Relaxed structures: I-42d MgSiAs2(101) on F-43m AlAs(110)

2 cells of MgSiAs2(101) on 3 of AlAs(110), with [010] along [001]; the film is strained by −1.4% and −4.0% in the plane and +2.2% along its normal. The learned potential PET-MAD placed the film on the substrate, for up to three pairs of terminations. DFT then relaxed up to 6 Å on each side of the interface, with the rest of the substrate held and the rest of the film rigid, and the same atoms of each slab alone.

The interface (27 Al, 67 As, 20 Mg and 20 Si atoms), relaxed in r2SCAN+rVV10:
134
Lattice="0 5.6672 0 -12.0219 0 0 0 0 57.6" pbc="T T F"
As -10.022 4.08 6.78
As -6.015 4.08 6.78
As -2.008 4.08 6.78
Al -8.018 5.238 7.46
Al -4.011 5.238 7.46
Al -0.003 5.238 7.46
Al -10.018 2.849 8.902
Al -6.01 2.849 8.902
Al -2.003 2.849 8.902
As -8.015 1.425 9.016
As -4.008 1.425 9.016
As -0.001 1.425 9.016
As -10.017 4.222 10.979
As -6.01 4.222 10.979
As -2.003 4.222 10.979
Al -12.02 5.653 11.019
Al -8.013 5.653 11.019
Al -4.006 5.653 11.019
As -8.015 1.417 13.002
As -4.007 1.417 13.002
As 0 1.417 13.002
Al -10.018 2.834 13.002
Al -6.011 2.834 13.002
Al -2.004 2.834 13.002
Al -8.015 0 15.005
Al -4.007 0 15.005
Al 0 0 15.005
As -10.018 4.25 15.005
As -6.011 4.25 15.005
As -2.004 4.25 15.005
As -8.015 1.417 17.009
As -4.007 1.417 17.009
As 0 1.417 17.009
Al -10.018 2.834 17.009
Al -6.011 2.834 17.009
Al -2.004 2.834 17.009
As -9.995 4.287 18.931
Al -7.967 0 19.017
As -2.051 4.251 18.988
Al -0.035 5.639 18.967
Al -4.032 0.033 19.069
As -5.998 4.221 19.103
Al -10.026 2.773 20.831
As -0.04 1.448 20.881
Al -2.05 2.873 21.015
As -7.944 1.438 21.06
As -4.028 1.403 21.157
Al -5.95 2.874 21.21
As -10.039 4.178 22.744
Al -8.002 5.345 22.733
Al -12.015 5.621 22.806
As -2.039 4.331 22.934
Al -3.992 0.069 23.266
As -5.958 4.196 23.458
As -11.819 1.428 24.644
Mg -9.622 2.66 24.752
Mg -1.794 2.937 25.034
As -3.936 1.495 25.411
Si -5.782 3.006 25.822
As -9.546 4.744 26.229
As -7.673 1.68 26.38
Si -11.573 0.164 26.53
As -1.485 4.569 26.974
Si -3.427 0.108 27.378
Si -9.297 2.996 27.688
As -5.191 4.285 27.724
As -11.15 1.685 28.219
Mg -7.116 0.214 28.597
Mg -1.207 2.957 28.929
As -3.059 1.274 29.43
As -8.819 4.207 29.594
Mg -10.846 0.11 30.154
Mg -4.835 2.943 30.154
As -6.772 1.489 31.024
As -0.761 4.323 31.024
Si -2.527 0.094 31.472
Si -8.538 2.928 31.472
As -10.384 1.679 32.147
As -4.373 4.512 32.147
Si -6.226 0.094 32.814
Si -0.215 2.928 32.814
As -1.978 1.488 33.264
As -7.989 4.321 33.264
Mg -9.928 0.105 34.137
Mg -3.917 2.939 34.137
As -5.786 1.301 34.782
As -11.797 4.135 34.782
Mg -1.64 0.11 35.432
Mg -7.651 2.943 35.432
As -9.588 1.489 36.301
As -3.577 4.323 36.301
Si -5.343 0.094 36.75
Si -11.354 2.928 36.75
As -1.178 1.679 37.425
As -7.189 4.512 37.425
Si -9.042 0.094 38.092
Si -3.031 2.928 38.092
As -4.794 1.488 38.542
As -10.805 4.321 38.542
Mg -0.722 0.105 39.415
Mg -6.733 2.939 39.415
As -8.602 1.301 40.06
As -2.591 4.135 40.06
Mg -4.456 0.11 40.709
Mg -10.467 2.943 40.709
As -0.382 1.489 41.579
As -6.392 4.323 41.579
Si -8.159 0.094 42.027
Si -2.148 2.928 42.027
As -3.994 1.679 42.702
As -10.005 4.512 42.702
Si -11.858 0.094 43.37
Si -5.847 2.928 43.37
As -7.609 1.488 43.819
As -1.599 4.321 43.819
Mg -3.538 0.105 44.693
Mg -9.549 2.939 44.693
As -11.454 1.327 45.281
As -5.412 4.127 45.363
Mg -7.345 0.068 45.963
Mg -1.166 3.029 46.089
As -3.166 1.553 46.82
As -9.273 4.292 46.887
Si -11.017 0.167 47.241
Si -5.015 2.902 47.361
As -6.881 1.642 47.959
Si -2.751 5.472 48.207
As -0.689 4.481 48.257
Si -8.729 2.878 48.755
As -10.724 1.669 49.009
As -4.326 4.158 49.246
Mg -6.676 5.314 49.604
Mg -10.426 5.001 50.007
As -8.353 3.822 50.837

The strained slab of I-42d MgSiAs2(101) alone (40 As, 20 Mg and 20 Si atoms), relaxed in r2SCAN+rVV10:
80
Lattice="0 5.6672 0 -12.0219 0 0 0 0 40.32" pbc="T T F"
As -0.065 0.944 6.746
Mg -10.056 2.239 7.469
Mg -1.731 2.494 7.942
As -4.055 1.31 8.341
As -9.668 4.507 8.567
Si -11.669 0.056 8.845
As -7.673 1.648 9.309
Si -5.609 2.635 9.405
As -1.492 4.455 9.609
Si -3.335 0.073 10.225
Si -9.374 2.986 10.318
As -11.141 1.469 10.705
As -5.204 4.41 10.75
Mg -7.227 0.205 11.491
Mg -1.044 2.909 11.623
As -2.968 1.3 12.215
As -8.954 4.158 12.285
Mg -10.857 0.109 12.889
Mg -4.846 2.942 12.889
As -6.783 1.489 13.759
As -0.772 4.322 13.759
Si -2.538 0.094 14.207
Si -8.549 2.927 14.207
As -10.395 1.678 14.882
As -4.384 4.512 14.882
Si -6.237 0.094 15.549
Si -0.226 2.927 15.549
As -1.989 1.487 15.999
As -8 4.321 15.999
Mg -9.939 0.105 16.872
Mg -3.928 2.938 16.872
As -5.797 1.301 17.517
As -11.808 4.134 17.517
Mg -1.651 0.109 18.167
Mg -7.662 2.942 18.167
As -9.598 1.489 19.036
As -3.588 4.322 19.036
Si -5.354 0.094 19.485
Si -11.365 2.927 19.485
As -1.189 1.678 20.16
As -7.2 4.512 20.16
Si -9.053 0.094 20.827
Si -3.042 2.927 20.827
As -4.805 1.487 21.277
As -10.816 4.321 21.277
Mg -0.733 0.105 22.15
Mg -6.744 2.938 22.15
As -8.613 1.301 22.795
As -2.602 4.134 22.795
Mg -4.467 0.109 23.444
Mg -10.478 2.942 23.444
As -0.392 1.489 24.314
As -6.403 4.322 24.314
Si -8.169 0.094 24.762
Si -2.159 2.927 24.762
As -4.005 1.678 25.437
As -10.016 4.512 25.437
Si -11.868 0.094 26.105
Si -5.857 2.927 26.105
As -7.62 1.487 26.554
As -1.609 4.321 26.554
Mg -3.549 0.105 27.428
Mg -9.56 2.938 27.428
As -11.465 1.326 28.016
As -5.423 4.127 28.098
Mg -7.356 0.068 28.698
Mg -1.177 3.029 28.824
As -3.177 1.552 29.555
As -9.284 4.292 29.622
Si -11.028 0.167 29.976
Si -5.026 2.901 30.096
As -6.892 1.641 30.694
Si -2.762 5.471 30.942
As -0.7 4.48 30.992
Si -8.74 2.877 31.49
As -10.735 1.669 31.744
As -4.337 4.158 31.981
Mg -6.686 5.313 32.339
Mg -10.437 5 32.742
As -8.364 3.821 33.572

The interface (27 Al, 67 As, 20 Mg and 20 Si atoms), relaxed in r2SCAN+rVV10:
134
Lattice="0 5.6672 0 -12.0219 0 0 0 0 57.6" pbc="T T F"
As -10.022 4.08 6.875
As -6.015 4.08 6.875
As -2.008 4.08 6.875
Al -8.018 5.238 7.555
Al -4.011 5.238 7.555
Al -0.003 5.238 7.555
Al -10.018 2.849 8.997
Al -6.01 2.849 8.997
Al -2.003 2.849 8.997
As -8.015 1.425 9.111
As -4.008 1.425 9.111
As -0.001 1.425 9.111
As -10.017 4.222 11.074
As -6.01 4.222 11.074
As -2.003 4.222 11.074
Al -12.02 5.653 11.114
Al -8.013 5.653 11.114
Al -4.006 5.653 11.114
As -8.015 1.417 13.097
As -4.007 1.417 13.097
As 0 1.417 13.097
Al -10.018 2.834 13.097
Al -6.011 2.834 13.097
Al -2.004 2.834 13.097
Al -8.015 0 15.1
Al -4.007 0 15.1
Al 0 0 15.1
As -10.018 4.25 15.1
As -6.011 4.25 15.1
As -2.004 4.25 15.1
As -8.015 1.417 17.104
As -4.007 1.417 17.104
As 0 1.417 17.104
Al -10.018 2.834 17.104
Al -6.011 2.834 17.104
Al -2.004 2.834 17.104
Al -7.998 5.622 19.036
Al -0.03 0.001 19.105
As -5.965 4.247 19.108
As -2.022 4.226 19.137
As -10.039 4.263 19.073
Al -3.987 0.039 19.18
As -7.993 1.525 20.919
As -0.023 1.416 21.109
Al -10.047 2.834 21.059
Al -5.946 2.835 21.125
Al -2.032 2.857 21.2
As -3.998 1.353 21.321
Al -7.971 5.362 22.395
Al -11.886 5.555 23.019
As -9.89 4.159 23.081
As -6.115 4.111 23.191
As -1.969 4.182 23.26
Al -4.102 5.449 23.357
Mg -2.352 2.273 25.094
As -0.015 1.02 25.196
Mg -8.008 3.745 25.168
As -4.372 0.658 25.79
As -10.481 2.852 26.127
Si -6.376 1.944 26.368
Si -12.003 4.777 26.689
As -7.983 0.259 27.083
As -1.931 3.597 27.192
Si -3.863 4.771 27.712
Si -9.733 1.567 28.005
As -5.42 3.095 28.257
As -11.574 0.333 28.577
Mg -1.577 1.879 29.146
Mg -7.341 4.555 29.195
As -3.36 0.145 29.816
As -9.25 2.944 29.852
Mg -5.192 1.731 30.518
Mg -11.203 4.565 30.518
As -7.128 0.278 31.387
As -1.117 3.111 31.387
Si -8.894 1.716 31.836
Si -2.883 4.55 31.836
As -10.741 0.467 32.511
As -4.73 3.3 32.511
Si -0.571 1.716 33.178
Si -6.582 4.55 33.178
As -2.334 0.276 33.628
As -8.345 3.11 33.628
Mg -4.274 1.727 34.501
Mg -10.284 4.561 34.501
As -6.142 0.089 35.146
As -0.131 2.923 35.146
Mg -8.007 1.731 35.796
Mg -1.996 4.565 35.796
As -9.944 0.278 36.665
As -3.933 3.111 36.665
Si -11.71 1.716 37.114
Si -5.699 4.55 37.114
As -1.534 0.467 37.788
As -7.545 3.3 37.788
Si -3.387 1.716 38.456
Si -9.398 4.55 38.456
As -5.15 0.276 38.905
As -11.161 3.11 38.905
Mg -7.089 1.727 39.779
Mg -1.078 4.561 39.779
As -8.958 0.089 40.424
As -2.947 2.923 40.424
Mg -10.823 1.731 41.073
Mg -4.812 4.565 41.073
As -0.738 0.278 41.943
As -6.748 3.111 41.943
Si -2.504 1.716 42.391
Si -8.515 4.55 42.391
As -4.35 0.467 43.066
As -10.361 3.3 43.066
Si -6.203 1.716 43.733
Si -0.192 4.55 43.733
As -7.966 0.276 44.183
As -1.955 3.11 44.183
Mg -9.905 1.727 45.057
Mg -3.894 4.561 45.057
As -11.797 0.087 45.733
As -5.769 2.953 45.736
Mg -1.703 1.695 46.315
Mg -7.526 4.745 46.459
As -9.481 3.104 47.094
As -3.612 0.223 47.223
Si -11.292 4.428 47.626
Si -5.2 1.848 47.78
As -1.151 3.205 48.365
As -7.116 0.718 48.569
Si -9.124 1.929 49.062
Si -2.91 4.681 49.144
As -10.6 5.653 49.586
Mg -1.183 0.907 49.712
As -4.545 3.032 49.743
Mg -6.891 4.213 49.94
As -9.384 3.679 50.736

The strained slab of I-42d MgSiAs2(101) alone (40 As, 20 Mg and 20 Si atoms), relaxed in r2SCAN+rVV10:
80
Lattice="0 5.6672 0 -12.0219 0 0 0 0 40.32" pbc="T T F"
As -11.749 0.878 7.238
Mg -2.24 1.427 7.966
As -4.562 0.24 8.203
Mg -7.916 3.782 8.161
As -10.532 2.843 8.381
Si -6.217 1.871 8.801
Si -12.009 4.792 8.913
As -1.982 3.564 9.363
As -7.956 0.364 9.576
Si -3.903 4.707 10.151
Si -9.815 1.598 10.331
As -5.46 3.066 10.724
As -11.631 0.298 10.867
Mg -1.579 1.936 11.482
Mg -7.368 4.55 11.628
As -3.326 0.136 12.197
As -9.308 2.943 12.207
Mg -5.199 1.744 12.891
Mg -11.21 4.577 12.891
As -7.136 0.29 13.761
As -1.125 3.124 13.761
Si -8.902 1.728 14.209
Si -2.891 4.562 14.209
As -10.748 0.479 14.884
As -4.737 3.313 14.884
Si -0.579 1.729 15.552
Si -6.59 4.562 15.552
As -2.342 0.288 16.001
As -8.352 3.122 16.001
Mg -4.281 1.74 16.875
Mg -10.292 4.573 16.875
As -6.15 0.102 17.519
As -0.139 2.935 17.519
Mg -8.015 1.744 18.169
Mg -2.004 4.577 18.169
As -9.951 0.29 19.039
As -3.94 3.124 19.039
Si -11.717 1.728 19.487
Si -5.706 4.562 19.487
As -1.542 0.479 20.162
As -7.553 3.313 20.162
Si -3.394 1.729 20.829
Si -9.405 4.562 20.829
As -5.157 0.288 21.279
As -11.168 3.122 21.279
Mg -7.097 1.74 22.152
Mg -1.086 4.573 22.152
As -8.965 0.102 22.797
As -2.954 2.935 22.797
Mg -10.831 1.744 23.447
Mg -4.82 4.577 23.447
As -0.745 0.29 24.317
As -6.756 3.124 24.317
Si -2.511 1.728 24.765
Si -8.522 4.562 24.765
As -4.358 0.479 25.44
As -10.369 3.313 25.44
Si -6.21 1.729 26.107
Si -0.199 4.562 26.107
As -7.973 0.288 26.557
As -1.962 3.122 26.557
Mg -9.912 1.74 27.43
Mg -3.901 4.573 27.43
As -11.804 0.099 28.107
As -5.776 2.965 28.11
Mg -1.711 1.707 28.688
Mg -7.534 4.758 28.832
As -9.488 3.117 29.468
As -3.619 0.236 29.596
Si -11.3 4.441 29.999
Si -5.207 1.86 30.154
As -1.159 3.217 30.738
As -7.123 0.731 30.943
Si -9.131 1.942 31.436
Si -2.918 4.694 31.517
As -10.608 5.665 31.959
Mg -1.19 0.919 32.085
As -4.552 3.044 32.116
Mg -6.899 4.226 32.314
As -9.392 3.691 33.11
